Hf3RuCN3 (Pm-3m)

Hf3RuCN3 was built from Hf3ZrCN3 (Pm-3m; itself a constructed crystal) by replacing Zr by Ru.

Structure relaxed by r2SCAN in our DFT code. Also run on that structure: RPA@r2SCAN (VASP). Relaxed separately: PBEsol (our DFT code) and the machine-learned potential MACE-MPA-0.

Computing times, on virtual CPUs of a shared Intel Xeon server
Method | k-points | One run
r2SCAN (our DFT code) | 9×9×9 | 1.7 min on 1 CPU
r2SCAN (VASP) | 9×9×9 | not given
PBEsol (our DFT code) | 9×9×9 | 58 s on 1 CPU
r2SCAN (our DFT code, second run) | 9×9×9 | 67 s on 1 CPU
HSE06 (our DFT code) | 7×7×7 | 82 s on 4 CPUs
RPA@r2SCAN (VASP) | n/a | not given
MACE-MPA-0 | n/a | under 1 s on 1 CPU
One run is the wall time to compute the 8-atom cell from scratch, at fixed geometry with those k-points, plus any analysis of its bands, orbitals and charges, which differs between methods. The RPA's time for a cell covers about twenty starts of its program, on the primitive cell and several k-meshes, which count as one run.

A machine-learned potential finds that this structure, once disturbed, distorts and gains at least 13 meV per atom. The formation energy's elemental references include diamond-cubic C. The RPA's numerical error is about 5 meV per atom in a crystal with a clear gap and 15 in one without, or at times three times that, so it doesn't resolve smaller differences. The density of states is a broadened average over interpolated bands, and can be 20% or more from the value at the Fermi level itself.

Property | r2SCAN | PBEsol | RPA@r2SCAN | MACE-MPA-0
Formation energy (eV/atom) | −1.204 | −1.117 | −1.089 | −1.169
Volume per atom (Å³) | 11.47 | 11.24 | n/a | 11.50
Bulk modulus (GPa) | n/a | 281 | n/a | 257
Density of states at E_F (states/eV per atom) | 0.23 | 0.41 | n/a | n/a
Shear modulus (GPa) | n/a | 153 | n/a | 135
Debye temperature from elasticity (K) | n/a | 513 | n/a | 484

It has no band gap in r2SCAN, and the states at the Fermi level are mainly Ru d and Hf d. It has none in HSE06 either.

At 0 K, r2SCAN finds it unstable, with imaginary vibration at the zone centre (down to 103i cm⁻¹).

The crystal is cubic (Pm-3m). Its primitive cell in fractional coordinates:
a, b, c = 4.51, 4.51, 4.51 Å; α, β, γ = 90°, 90°, 90°
C 0.5 0.5 0.5
N 0.5 0 0
N 0 0.5 0
N 0 0 0.5
Ru 0 0 0
Hf 0 0.5 0.5
Hf 0.5 0 0.5
Hf 0.5 0.5 0